Relaxed structures from a DFT study of these cases:
- (cyclopentadienyl)trimethoxohafnium adsorbed on a full inhibitor layer of (dimethylamino)trimethylsilane (bound by SiMe3(NMe2) → SiC5H14N* + ½ H2; 1.9 per nm²) on bare Ru(0001)
- the reaction HfCp(OMe)3 → Hf(C5H5)(OMe)2* + OMe* (HfCp(OMe)3 = (cyclopentadienyl)trimethoxohafnium) at a full inhibitor layer of (dimethylamino)trimethylsilane (bound by SiMe3(NMe2) → SiC5H14N* + ½ H2; 1.9 per nm²) on bare Ru(0001)
- the reaction HfCp(OMe)3 → C8H13HfO3* + H* (by C-H scission; HfCp(OMe)3 = (cyclopentadienyl)trimethoxohafnium) at a full inhibitor layer of (dimethylamino)trimethylsilane (bound by SiMe3(NMe2) → SiC5H14N* + ½ H2; 1.9 per nm²) on bare Ru(0001)
- the reaction [C5H14NSi]* + HfCp(OMe)3 → OMe* + [C5H14NSi]Hf(C5H5)(OMe)2* (HfCp(OMe)3 = (cyclopentadienyl)trimethoxohafnium) at a full inhibitor layer of (dimethylamino)trimethylsilane (bound by SiMe3(NMe2) → SiC5H14N* + ½ H2; 1.9 per nm²) on bare Ru(0001)
- (cyclopentadienyl)trimethoxohafnium adsorbed on a full inhibitor layer of (dimethylamino)trimethylsilane (bound by SiMe3(NMe2) → SiC5H14N* + ½ H2; 1.9 per nm²), less one molecule per cell, on bare Ru(0001)
- the reaction HfCp(OMe)3 → C8H13HfO3* + H* (by C-H scission; HfCp(OMe)3 = (cyclopentadienyl)trimethoxohafnium) at a full inhibitor layer of (dimethylamino)trimethylsilane (bound by SiMe3(NMe2) → SiC5H14N* + ½ H2; 1.9 per nm²), less one molecule per cell, on bare Ru(0001)

They can include metastable forms and reference structures, such as a clean host or a free molecule. Learned potentials proposed many of the starting structures, and made any amorphous part.

A slab (C23H56HfN3O3Ru100Si3), relaxed in r2SCAN+rVV10 with the first 50 atoms held:
189
Lattice="13.485 0 0 -6.7425 11.6784 0 0 0 30" pbc="T T F"
Ru 0 1.557 6
Ru 2.697 1.557 6
Ru 5.394 1.557 6
Ru 8.091 1.557 6
Ru 10.788 1.557 6
Ru -1.349 3.893 6
Ru 1.348 3.893 6
Ru 4.045 3.893 6
Ru 6.742 3.893 6
Ru 9.439 3.893 6
Ru -2.697 6.229 6
Ru 0 6.229 6
Ru 2.697 6.229 6
Ru 5.394 6.229 6
Ru 8.091 6.229 6
Ru -4.046 8.564 6
Ru -1.349 8.564 6
Ru 1.348 8.564 6
Ru 4.045 8.564 6
Ru 6.742 8.564 6
Ru -5.394 10.9 6
Ru -2.697 10.9 6
Ru 0 10.9 6
Ru 2.697 10.9 6
Ru 5.394 10.9 6
Ru 1.348 0.779 8.126
Ru 4.045 0.779 8.126
Ru 6.742 0.779 8.126
Ru 9.439 0.779 8.126
Ru 12.136 0.779 8.126
Ru 0 3.114 8.126
Ru 2.697 3.114 8.126
Ru 5.394 3.114 8.126
Ru 8.091 3.114 8.126
Ru 10.788 3.114 8.126
Ru -1.349 5.45 8.126
Ru 1.348 5.45 8.126
Ru 4.045 5.45 8.126
Ru 6.742 5.45 8.126
Ru 9.439 5.45 8.126
Ru -2.697 7.786 8.126
Ru 0 7.786 8.126
Ru 2.697 7.786 8.126
Ru 5.394 7.786 8.126
Ru 8.091 7.786 8.126
Ru -4.046 10.121 8.126
Ru -1.349 10.121 8.126
Ru 1.348 10.121 8.126
Ru 4.045 10.121 8.126
Ru 6.742 10.121 8.126
Ru 0.003 1.567 10.249
Ru 2.695 1.563 10.247
Ru 4.052 3.901 10.247
Ru 0.003 6.219 10.247
Ru 8.08 6.228 10.249
Ru 4.036 8.566 10.245
Ru 6.738 8.562 10.248
Ru 5.399 1.563 10.254
Ru 8.09 1.562 10.254
Ru 10.784 1.554 10.253
Ru -1.336 3.89 10.257
Ru 1.344 3.888 10.259
Ru 6.74 3.904 10.256
Ru 9.443 3.891 10.253
Ru -2.694 6.222 10.254
Ru 2.696 6.227 10.258
Ru 5.4 6.226 10.259
Ru -4.057 8.556 10.253
Ru -1.343 8.562 10.25
Ru 1.346 8.571 10.259
Ru -5.395 10.914 10.252
Ru -2.684 10.894 10.253
Ru 0.008 10.891 10.251
Ru 2.688 10.892 10.256
Ru 5.387 10.901 10.254
Ru 1.346 0.745 12.333
Ru 4.062 0.801 12.28
Ru 6.734 0.817 12.28
Ru 9.46 0.793 12.295
Ru 12.106 0.753 12.278
Ru 2.733 3.128 12.306
Ru 5.397 3.092 12.288
Ru 8.097 3.088 12.296
Ru 10.766 3.123 12.295
Ru 9.478 5.434 12.278
Ru -1.369 5.456 12.288
Ru 1.373 5.466 12.291
Ru 4.017 5.461 12.291
Ru 0.001 7.748 12.309
Ru -2.686 7.762 12.283
Ru 2.706 7.755 12.288
Ru 5.366 7.804 12.304
Ru 8.124 7.796 12.336
Ru -4.046 10.122 12.278
Ru -1.373 10.142 12.338
Ru 4.065 10.132 12.287
Ru 6.72 10.124 12.282
Ru -0.005 3.102 12.392
Ru 6.755 5.45 12.39
Ru 1.346 10.131 12.391
C 1.289 0.304 14.432
C 8.542 7.945 14.436
C -1.689 10.399 14.447
H 3.036 3.509 14.498
H 0.195 7.268 14.46
H 4.887 7.902 14.489
H 9.211 0.335 14.674
N -0.075 3.01 14.673
H 11.288 3.11 14.678
H 7.8 3.538 14.683
N 6.848 5.437 14.67
H -3.973 7.507 14.72
N 1.329 10.221 14.667
H -6.305 11.345 14.719
H -1.804 11.455 14.736
H 7.454 0.573 14.828
H 11.954 1.465 14.821
H 1.003 4.831 14.834
H 8.906 4.923 14.838
H 4.731 5.487 14.813
H 2.375 8.381 14.822
H -4.938 8.991 14.78
H -2.593 9.87 14.79
H -4.538 11.472 14.773
H 5.455 3.87 14.881
H -0.762 4.989 14.888
H 3.391 9.834 14.862
C -1.389 2.508 15.127
C 7.924 4.536 15.134
C 1.548 11.609 15.127
C 0.084 4.374 15.213
C 5.576 4.91 15.201
C 2.439 9.407 15.197
Si 1.222 1.912 15.329
Si 7.167 7.104 15.328
C -0.258 7.77 15.337
Si -0.264 9.637 15.328
H 3.666 2.151 15.427
C 2.832 2.856 15.366
H -1.285 7.404 15.41
C 5.558 8.049 15.356
H 5.765 9.121 15.41
H 11.993 2.58 16.216
H 2.866 3.511 16.244
H 7.901 4.413 16.223
H 0.304 7.4 16.203
H 4.969 7.765 16.237
H 1.667 11.657 16.215
H 0.107 4.366 16.313
H 5.562 4.94 16.301
H 2.433 9.393 16.297
H 5.96 1.901 16.435
H -2.653 5.574 16.599
H 4.767 11.122 16.67
C 0.804 1.618 17.147
C 7.607 6.882 17.152
C -0.285 10.107 17.157
H -0.08 0.994 17.277
H 8.578 6.407 17.296
H -0.353 11.183 17.315
C 6.267 2.186 17.45
H 1.649 1.091 17.601
O 7.655 2.165 17.556
O 10.169 3.904 17.582
C -2.583 5.088 17.58
H 7.658 7.878 17.604
H -1.173 9.652 17.609
O 10.414 0.863 17.661
H 0.655 2.543 17.714
H 5.87 3.187 17.653
H 6.861 6.309 17.71
H 0.585 9.737 17.706
C 4.337 11.318 17.66
H -1.523 4.897 17.785
H 3.652 10.496 17.898
H 5.804 1.486 18.156
H -2.955 5.789 18.338
Hf 9.39 2.329 18.381
H 5.151 11.308 18.395
H 7.061 2.227 20.516
C 8.881 3.509 20.533
H 8.475 4.508 20.47
H 8.791 0.178 20.618
C 9.048 1.227 20.607
H 11.277 1.195 20.649
C 10.36 1.764 20.628
C 8.137 2.307 20.559
C 10.257 3.171 20.581
H 11.081 3.869 20.56

A slab (C23H56HfN3O3Ru100Si3), relaxed in r2SCAN+rVV10 with the first 50 atoms held:
189
Lattice="13.485 0 0 -6.7425 11.6784 0 0 0 30" pbc="T T F"
Ru 0 1.557 6
Ru 2.697 1.557 6
Ru 5.394 1.557 6
Ru 8.091 1.557 6
Ru 10.788 1.557 6
Ru -1.349 3.893 6
Ru 1.348 3.893 6
Ru 4.045 3.893 6
Ru 6.742 3.893 6
Ru 9.439 3.893 6
Ru -2.697 6.229 6
Ru 0 6.229 6
Ru 2.697 6.229 6
Ru 5.394 6.229 6
Ru 8.091 6.229 6
Ru -4.046 8.564 6
Ru -1.349 8.564 6
Ru 1.348 8.564 6
Ru 4.045 8.564 6
Ru 6.742 8.564 6
Ru -5.394 10.9 6
Ru -2.697 10.9 6
Ru 0 10.9 6
Ru 2.697 10.9 6
Ru 5.394 10.9 6
Ru 1.348 0.779 8.126
Ru 4.045 0.779 8.126
Ru 6.742 0.779 8.126
Ru 9.439 0.779 8.126
Ru 12.136 0.779 8.126
Ru 0 3.114 8.126
Ru 2.697 3.114 8.126
Ru 5.394 3.114 8.126
Ru 8.091 3.114 8.126
Ru 10.788 3.114 8.126
Ru -1.349 5.45 8.126
Ru 1.348 5.45 8.126
Ru 4.045 5.45 8.126
Ru 6.742 5.45 8.126
Ru 9.439 5.45 8.126
Ru -2.697 7.786 8.126
Ru 0 7.786 8.126
Ru 2.697 7.786 8.126
Ru 5.394 7.786 8.126
Ru 8.091 7.786 8.126
Ru -4.046 10.121 8.126
Ru -1.349 10.121 8.126
Ru 1.348 10.121 8.126
Ru 4.045 10.121 8.126
Ru 6.742 10.121 8.126
Ru -1.341 3.89 10.25
Ru 4.046 3.894 10.247
Ru 6.732 3.895 10.248
Ru 0.003 6.227 10.239
Ru 8.087 6.227 10.234
Ru 6.742 8.548 10.243
Ru -4.048 8.562 10.233
Ru -1.349 8.562 10.223
Ru 4.043 8.567 10.248
Ru -5.381 10.913 10.243
Ru -2.689 10.895 10.208
Ru 0.001 1.564 10.263
Ru 2.684 1.558 10.261
Ru 5.394 1.571 10.251
Ru 8.095 1.556 10.251
Ru 10.784 1.555 10.255
Ru 1.342 3.894 10.255
Ru 9.44 3.896 10.262
Ru -2.713 6.229 10.26
Ru 2.692 6.23 10.256
Ru 5.408 6.234 10.259
Ru 1.343 8.572 10.257
Ru 0.013 10.888 10.25
Ru 2.684 10.888 10.268
Ru 5.382 10.906 10.251
Ru 4.044 0.758 12.292
Ru 6.71 0.787 12.3
Ru 9.466 0.782 12.296
Ru 12.1 0.753 12.283
Ru 2.718 3.134 12.3
Ru 5.357 3.117 12.28
Ru 8.102 3.081 12.29
Ru 10.762 3.121 12.289
Ru -1.378 5.487 12.281
Ru 1.366 5.488 12.284
Ru 4.026 5.464 12.284
Ru 9.476 5.47 12.292
Ru -2.664 7.77 12.296
Ru -0.025 7.769 12.277
Ru 2.704 7.764 12.295
Ru 5.339 7.785 12.311
Ru -4.099 10.066 12.317
Ru 4.059 10.118 12.295
Ru 6.743 10.11 12.302
Ru -1.371 10.158 12.316
Ru 1.337 0.809 12.382
Ru -0.021 3.146 12.387
Ru 6.756 5.388 12.387
Ru 1.36 10.093 12.409
Ru 8.07 7.779 12.523
C -5.278 9.377 13.827
C -1.241 11.48 14.03
H 7.15 9.849 14.08
H 6.278 0.642 14.189
H 4.577 0.248 14.464
C 1.282 0.754 14.54
H 11.141 3.213 14.527
H 2.994 3.798 14.516
H 7.669 3.216 14.62
N 6.902 5.191 14.586
N -0.225 3.292 14.656
H 8.906 4.504 14.673
H -1.081 5.229 14.713
Si 7.447 6.952 14.658
H -0.912 7.796 14.739
N 1.267 10.137 14.723
H 0.446 0.103 14.821
H 11.929 1.64 14.827
H 0.694 5.2 14.811
H -4.841 9.437 14.829
H 2.196 0.246 14.876
H 8.335 0.561 14.879
H 5.367 3.799 14.908
H 4.827 5.486 14.871
H 1.42 8.028 14.937
H 3.056 11.247 14.859
C 7.91 4.222 15.023
H 5.094 7.871 14.983
H 2.953 8.905 15.007
C -1.517 2.707 15.064
C -0.217 4.688 15.132
C 5.629 4.824 15.205
Si -0.479 10.243 15.215
C 2.027 11.301 15.232
C 1.901 8.934 15.307
Si 1.121 2.341 15.422
H -2.311 8.628 15.373
C 2.672 3.367 15.479
C -1.223 8.549 15.47
H -3.731 6.498 15.598
C 6.015 7.799 15.574
H 3.486 2.722 15.826
H 6.306 8.818 15.84
C 8.816 6.91 15.977
H 11.785 2.855 16.134
H 7.936 4.134 16.117
H 5.178 11.285 16.124
H 2.58 4.204 16.178
H -0.297 4.731 16.228
H 5.699 4.863 16.303
H -4.466 7.923 16.333
H 2.049 11.312 16.327
H 1.85 8.959 16.407
H 5.783 7.263 16.501
H -0.994 8.186 16.479
H 8.499 6.317 16.843
C -0.532 11.006 16.935
H 6.618 0.338 16.962
H 4.091 10.325 17.138
C 4.748 11.202 17.13
C 0.65 2.109 17.237
H 6.233 2.585 17.238
H -1.576 11.048 17.263
H -0.244 1.499 17.371
O 10.783 0.684 17.454
H -2.385 5.638 17.56
H 1.479 1.604 17.743
H 0.014 10.403 17.667
H 0.487 3.061 17.752
H 5.568 11.027 17.837
O 8.116 2.151 17.929
O 10.73 3.698 18.108
C 6.819 2.613 18.163
C -2.192 4.944 18.384
H 6.822 3.649 18.526
H -1.107 4.861 18.518
Hf 9.937 2.002 18.581
H 6.305 1.988 18.904
H -2.615 5.378 19.298
H 4.723 11.508 20.285
H 2.044 11.393 20.418
C 10.807 0.654 20.512
C 9.394 0.594 20.577
C 11.2 1.99 20.747
H -1.273 2.368 20.734
C 8.915 1.894 20.873
H 7.879 2.179 20.974
C 10.028 2.756 20.975
H 9.993 3.818 21.168

A slab (C15H42N3Ru100Si3), relaxed in r2SCAN+rVV10 with the first 50 atoms held:
163
Lattice="13.485 0 0 -6.7425 11.6784 0 0 0 25" pbc="T T F"
Ru 0 1.557 6
Ru 2.697 1.557 6
Ru 5.394 1.557 6
Ru 8.091 1.557 6
Ru 10.788 1.557 6
Ru -1.349 3.893 6
Ru 1.348 3.893 6
Ru 4.045 3.893 6
Ru 6.742 3.893 6
Ru 9.439 3.893 6
Ru -2.697 6.229 6
Ru 0 6.229 6
Ru 2.697 6.229 6
Ru 5.394 6.229 6
Ru 8.091 6.229 6
Ru -4.046 8.564 6
Ru -1.349 8.564 6
Ru 1.348 8.564 6
Ru 4.045 8.564 6
Ru 6.742 8.564 6
Ru -5.394 10.9 6
Ru -2.697 10.9 6
Ru 0 10.9 6
Ru 2.697 10.9 6
Ru 5.394 10.9 6
Ru 1.348 0.779 8.126
Ru 4.045 0.779 8.126
Ru 6.742 0.779 8.126
Ru 9.439 0.779 8.126
Ru 12.136 0.779 8.126
Ru 0 3.114 8.126
Ru 2.697 3.114 8.126
Ru 5.394 3.114 8.126
Ru 8.091 3.114 8.126
Ru 10.788 3.114 8.126
Ru -1.349 5.45 8.126
Ru 1.348 5.45 8.126
Ru 4.045 5.45 8.126
Ru 6.742 5.45 8.126
Ru 9.439 5.45 8.126
Ru -2.697 7.786 8.126
Ru 0 7.786 8.126
Ru 2.697 7.786 8.126
Ru 5.394 7.786 8.126
Ru 8.091 7.786 8.126
Ru -4.046 10.121 8.126
Ru -1.349 10.121 8.126
Ru 1.348 10.121 8.126
Ru 4.045 10.121 8.126
Ru 6.742 10.121 8.126
Ru 5.394 1.572 10.25
Ru 8.096 1.556 10.247
Ru 4.044 3.894 10.247
Ru 6.731 3.895 10.246
Ru 0.003 6.227 10.241
Ru 8.087 6.226 10.233
Ru 6.742 8.547 10.244
Ru -4.047 8.562 10.234
Ru -1.349 8.563 10.225
Ru 4.042 8.566 10.249
Ru -5.38 10.913 10.243
Ru -2.688 10.895 10.209
Ru 5.382 10.906 10.25
Ru 0.002 1.565 10.263
Ru 2.684 1.559 10.26
Ru 10.785 1.555 10.253
Ru -1.341 3.89 10.252
Ru 1.34 3.893 10.257
Ru 9.44 3.898 10.26
Ru -2.712 6.23 10.262
Ru 2.691 6.229 10.257
Ru 5.408 6.233 10.258
Ru 1.343 8.572 10.258
Ru 0.013 10.888 10.251
Ru 2.683 10.887 10.267
Ru 4.047 0.759 12.292
Ru 6.716 0.791 12.297
Ru 9.466 0.785 12.294
Ru 12.099 0.755 12.281
Ru 2.715 3.134 12.301
Ru 5.353 3.118 12.279
Ru 8.105 3.081 12.287
Ru 10.758 3.121 12.287
Ru -1.376 5.485 12.286
Ru 1.363 5.486 12.287
Ru 4.025 5.463 12.284
Ru 9.477 5.469 12.293
Ru -2.658 7.771 12.3
Ru -0.027 7.767 12.28
Ru 2.702 7.765 12.296
Ru 5.338 7.784 12.312
Ru -4.098 10.063 12.319
Ru 4.058 10.119 12.293
Ru 6.744 10.109 12.299
Ru -1.366 10.161 12.322
Ru 1.339 0.807 12.376
Ru -0.031 3.14 12.399
Ru 6.755 5.386 12.386
Ru 1.361 10.09 12.412
Ru 8.069 7.776 12.518
C -5.281 9.369 13.824
C -1.221 11.511 14.016
H 7.148 9.839 14.079
H 6.299 0.686 14.162
H 4.598 0.292 14.446
C 1.286 0.741 14.526
H 7.667 3.215 14.603
H 11.121 3.175 14.578
H 2.945 3.81 14.55
N 6.886 5.184 14.586
N -0.247 3.263 14.697
H 8.893 4.51 14.7
H -1.101 5.2 14.748
Si 7.428 6.949 14.654
N 1.278 10.12 14.746
H 0.453 0.085 14.806
H -1.075 7.926 14.844
H -4.842 9.429 14.825
H 2.201 0.234 14.86
H 8.518 0.508 14.882
H 11.915 1.606 14.861
H 5.354 3.784 14.883
H 0.67 5.17 14.863
H 4.808 5.468 14.869
H 5.065 7.849 14.94
H 3.153 11.077 14.87
C 7.892 4.216 15.026
H 1.267 8.005 14.953
H 2.867 8.756 14.982
C -1.534 2.671 15.107
C -0.243 4.659 15.176
C 5.612 4.804 15.196
C 2.135 11.219 15.247
C 1.829 8.868 15.311
Si -0.457 10.336 15.255
Si 1.111 2.308 15.44
C 2.646 3.357 15.509
C 5.98 7.79 15.543
H -3.748 6.526 15.614
C -1.288 8.701 15.586
H -2.37 8.861 15.554
H 3.473 2.719 15.837
H 6.253 8.814 15.807
C 8.787 6.921 15.98
H 7.891 4.117 16.121
H 11.779 2.804 16.185
H 2.547 4.177 16.227
H -0.331 4.701 16.272
H 5.678 4.826 16.294
H -4.515 7.936 16.337
H 2.162 11.231 16.345
H 1.812 8.892 16.412
H 5.738 7.259 16.469
H -1.03 8.33 16.584
H 8.47 6.329 16.845
H 6.643 0.57 16.855
C -0.46 11.22 16.918
C 0.641 1.993 17.239
H -0.171 1.27 17.34
H -1.492 11.254 17.281
H 1.513 1.571 17.748
H 0.129 10.696 17.676
H 0.361 2.9 17.782

A slab (C15H42N3Ru100Si3), relaxed in r2SCAN+rVV10 with the first 50 atoms held:
163
Lattice="13.485 0 0 -6.7425 11.6784 0 0 0 25" pbc="T T F"
Ru 0 1.557 6
Ru 2.697 1.557 6
Ru 5.394 1.557 6
Ru 8.091 1.557 6
Ru 10.788 1.557 6
Ru -1.349 3.893 6
Ru 1.348 3.893 6
Ru 4.045 3.893 6
Ru 6.742 3.893 6
Ru 9.439 3.893 6
Ru -2.697 6.229 6
Ru 0 6.229 6
Ru 2.697 6.229 6
Ru 5.394 6.229 6
Ru 8.091 6.229 6
Ru -4.046 8.564 6
Ru -1.349 8.564 6
Ru 1.348 8.564 6
Ru 4.045 8.564 6
Ru 6.742 8.564 6
Ru -5.394 10.9 6
Ru -2.697 10.9 6
Ru 0 10.9 6
Ru 2.697 10.9 6
Ru 5.394 10.9 6
Ru 1.348 0.779 8.126
Ru 4.045 0.779 8.126
Ru 6.742 0.779 8.126
Ru 9.439 0.779 8.126
Ru 12.136 0.779 8.126
Ru 0 3.114 8.126
Ru 2.697 3.114 8.126
Ru 5.394 3.114 8.126
Ru 8.091 3.114 8.126
Ru 10.788 3.114 8.126
Ru -1.349 5.45 8.126
Ru 1.348 5.45 8.126
Ru 4.045 5.45 8.126
Ru 6.742 5.45 8.126
Ru 9.439 5.45 8.126
Ru -2.697 7.786 8.126
Ru 0 7.786 8.126
Ru 2.697 7.786 8.126
Ru 5.394 7.786 8.126
Ru 8.091 7.786 8.126
Ru -4.046 10.121 8.126
Ru -1.349 10.121 8.126
Ru 1.348 10.121 8.126
Ru 4.045 10.121 8.126
Ru 6.742 10.121 8.126
Ru 5.403 1.566 10.247
Ru 1.348 3.886 10.241
Ru 4.047 3.898 10.243
Ru -2.694 6.226 10.249
Ru -4.057 8.567 10.238
Ru -1.342 8.564 10.247
Ru 4.038 8.564 10.245
Ru 6.736 8.563 10.247
Ru -5.378 10.9 10.205
Ru -2.688 10.893 10.232
Ru 0.012 1.552 10.264
Ru 2.68 1.55 10.267
Ru 8.091 1.558 10.254
Ru 10.788 1.558 10.259
Ru -1.337 3.892 10.256
Ru 6.739 3.9 10.252
Ru 9.442 3.893 10.258
Ru -0.001 6.223 10.25
Ru 2.697 6.233 10.26
Ru 5.398 6.218 10.266
Ru 8.073 6.228 10.255
Ru 1.348 8.571 10.262
Ru 0.009 10.887 10.254
Ru 2.693 10.891 10.26
Ru 5.394 10.906 10.258
Ru 4.061 0.806 12.287
Ru 6.726 0.81 12.272
Ru 9.471 0.796 12.293
Ru 12.083 0.779 12.308
Ru 2.734 3.111 12.291
Ru 5.366 3.083 12.288
Ru 8.101 3.086 12.292
Ru 10.775 3.113 12.295
Ru 9.467 5.439 12.277
Ru -1.38 5.471 12.28
Ru 1.367 5.468 12.29
Ru 4.018 5.453 12.288
Ru 8.125 7.742 12.339
Ru -2.693 7.8 12.276
Ru -0.001 7.762 12.309
Ru 2.716 7.767 12.29
Ru 5.369 7.789 12.302
Ru -4.039 10.117 12.326
Ru -1.382 10.145 12.341
Ru 4.066 10.124 12.286
Ru 6.733 10.108 12.314
Ru -0.008 3.163 12.399
Ru 6.736 5.409 12.401
Ru 1.359 10.141 12.398
Ru 1.339 0.808 12.507
C -5.306 10.839 13.748
H 7.124 10.308 14.044
C 8.654 7.469 14.407
H 0.235 7.391 14.49
H 5.033 7.846 14.538
C -1.619 10.445 14.454
H 9.24 0.434 14.629
N 0.086 3.346 14.607
H 7.581 3.259 14.597
H 0.792 5.338 14.64
H 9.503 6.782 14.585
Si 0.708 1.61 14.651
H 2.063 4.1 14.746
N 6.769 5.213 14.7
N 1.391 10.3 14.697
H -1.762 11.504 14.721
H 7.482 0.641 14.817
H 5.254 3.746 14.845
H -4.513 8.437 14.816
H -2.519 9.915 14.801
H -4.872 10.794 14.756
H 11.511 2.951 14.889
H 8.784 4.543 14.868
H -1.521 4.662 14.947
H 4.664 5.416 14.875
H 2.462 8.48 14.91
H 3.466 9.938 14.851
H 11.893 0.57 15.013
C 8.337 0.023 15.112
C 7.773 4.214 15.119
C 1.05 4.353 15.062
C -1.206 3.649 15.232
C 5.465 4.756 15.22
C 2.525 9.522 15.234
Si 7.22 6.839 15.368
C -0.175 7.862 15.402
C 5.679 7.889 15.433
Si -0.201 9.725 15.372
H 3.011 2.179 15.522
H -1.191 7.476 15.526
C 12.816 0.702 15.591
H 5.944 8.94 15.574
C 2.13 1.662 15.908
H 6.423 11.384 15.868
H 8.479 0.096 16.199
H 2.439 0.643 16.15
H 7.711 4.021 16.199
H 1.03 4.445 16.158
H 0.439 7.491 16.23
H -1.13 3.598 16.327
H 5.466 4.725 16.32
H 5.05 7.58 16.276
H 2.553 9.565 16.333
H 12.568 1.234 16.514
H 1.818 2.142 16.842
C 7.716 6.585 17.17
C -0.256 10.262 17.178
H 8.676 6.074 17.271
H -0.419 11.335 17.29
H 7.822 7.569 17.637
H -1.105 9.757 17.649
H 0.636 9.989 17.748
H 6.972 6.033 17.751

A slab (C15H42N3Ru100Si3), relaxed in r2SCAN+rVV10 with the first 50 atoms held:
163
Lattice="13.485 0 0 -6.7425 11.6784 0 0 0 25" pbc="T T F"
Ru 0 1.557 6
Ru 2.697 1.557 6
Ru 5.394 1.557 6
Ru 8.091 1.557 6
Ru 10.788 1.557 6
Ru -1.349 3.893 6
Ru 1.348 3.893 6
Ru 4.045 3.893 6
Ru 6.742 3.893 6
Ru 9.439 3.893 6
Ru -2.697 6.229 6
Ru 0 6.229 6
Ru 2.697 6.229 6
Ru 5.394 6.229 6
Ru 8.091 6.229 6
Ru -4.046 8.564 6
Ru -1.349 8.564 6
Ru 1.348 8.564 6
Ru 4.045 8.564 6
Ru 6.742 8.564 6
Ru -5.394 10.9 6
Ru -2.697 10.9 6
Ru 0 10.9 6
Ru 2.697 10.9 6
Ru 5.394 10.9 6
Ru 1.348 0.779 8.126
Ru 4.045 0.779 8.126
Ru 6.742 0.779 8.126
Ru 9.439 0.779 8.126
Ru 12.136 0.779 8.126
Ru 0 3.114 8.126
Ru 2.697 3.114 8.126
Ru 5.394 3.114 8.126
Ru 8.091 3.114 8.126
Ru 10.788 3.114 8.126
Ru -1.349 5.45 8.126
Ru 1.348 5.45 8.126
Ru 4.045 5.45 8.126
Ru 6.742 5.45 8.126
Ru 9.439 5.45 8.126
Ru -2.697 7.786 8.126
Ru 0 7.786 8.126
Ru 2.697 7.786 8.126
Ru 5.394 7.786 8.126
Ru 8.091 7.786 8.126
Ru -4.046 10.121 8.126
Ru -1.349 10.121 8.126
Ru 1.348 10.121 8.126
Ru 4.045 10.121 8.126
Ru 6.742 10.121 8.126
Ru 5.403 1.575 10.244
Ru 8.099 1.56 10.247
Ru 1.35 3.887 10.247
Ru 4.042 3.896 10.248
Ru -2.696 6.226 10.249
Ru -0.003 6.226 10.244
Ru -4.058 8.569 10.24
Ru -1.343 8.563 10.233
Ru 4.04 8.565 10.246
Ru 6.736 8.563 10.249
Ru -5.379 10.904 10.202
Ru -2.698 10.891 10.237
Ru 0.013 10.889 10.249
Ru 0.011 1.554 10.268
Ru 2.674 1.553 10.267
Ru 10.789 1.555 10.256
Ru -1.339 3.892 10.252
Ru 6.737 3.899 10.251
Ru 9.441 3.897 10.266
Ru 2.697 6.233 10.259
Ru 5.399 6.222 10.265
Ru 8.075 6.229 10.256
Ru 1.344 8.571 10.259
Ru 2.687 10.891 10.266
Ru 5.396 10.906 10.254
Ru 4.07 0.793 12.299
Ru 6.724 0.794 12.296
Ru 9.472 0.792 12.296
Ru 12.079 0.772 12.303
Ru 2.726 3.119 12.298
Ru 5.35 3.123 12.282
Ru 8.112 3.09 12.291
Ru 10.773 3.106 12.294
Ru 4.017 5.449 12.289
Ru 9.465 5.445 12.279
Ru -1.37 5.488 12.282
Ru 1.363 5.476 12.289
Ru 8.129 7.742 12.34
Ru -2.676 7.83 12.281
Ru -0.014 7.762 12.288
Ru 2.71 7.776 12.292
Ru 5.367 7.792 12.304
Ru -4.025 10.098 12.337
Ru 4.064 10.124 12.286
Ru 6.741 10.116 12.316
Ru -1.36 10.167 12.332
Ru -0.023 3.172 12.408
Ru 6.738 5.407 12.403
Ru 1.368 10.092 12.41
Ru 1.338 0.811 12.502
C -5.276 10.844 13.75
H 7.16 10.31 14.047
C -1.189 11.53 14.024
H 6.345 0.692 14.166
C 8.649 7.458 14.407
H 4.638 0.327 14.451
Si 0.747 1.689 14.637
H 7.589 3.247 14.595
N -0.034 3.364 14.619
H 9.511 6.789 14.587
H 5.047 7.84 14.557
N 6.771 5.201 14.708
N 1.278 10.075 14.747
H 11.443 2.712 14.821
H 5.256 3.734 14.842
H 1.798 4.425 14.76
H 0.334 5.426 14.85
H -4.53 8.434 14.802
H -4.856 10.827 14.766
H 8.628 0.431 14.905
H -1.802 4.468 14.911
H 8.787 4.535 14.866
H 4.667 5.402 14.9
H -1.222 7.995 14.877
H 1.155 7.962 14.933
H 2.796 8.622 14.925
H 3.201 10.93 14.88
H 12.08 0.435 15.135
C 7.778 4.202 15.118
C -1.378 3.497 15.196
C 0.778 4.466 15.151
C 5.471 4.739 15.231
C 1.774 8.788 15.283
Si -0.443 10.359 15.275
C 2.193 11.121 15.261
H 3.006 2.545 15.377
Si 7.226 6.825 15.379
C 5.69 7.882 15.453
C -1.328 8.761 15.65
H 5.957 8.932 15.593
C 12.998 0.686 15.676
H -2.397 8.983 15.725
C 2.239 1.886 15.792
H 2.703 0.905 15.932
H 6.717 11.422 15.979
H 7.721 4.004 16.197
H 0.815 4.428 16.249
H -1.338 3.437 16.293
H 5.481 4.689 16.33
H 5.062 7.574 16.295
H 1.789 8.799 16.384
H 2.221 11.121 16.358
H 12.725 1.226 16.587
H -0.999 8.356 16.612
H 6.761 0.602 16.835
H 1.945 2.26 16.779
C -0.395 11.273 16.92
C 7.736 6.567 17.176
H 8.697 6.056 17.268
H -1.422 11.371 17.284
H 7.847 7.551 17.643
H 0.17 10.735 17.686
H 6.997 6.015 17.764
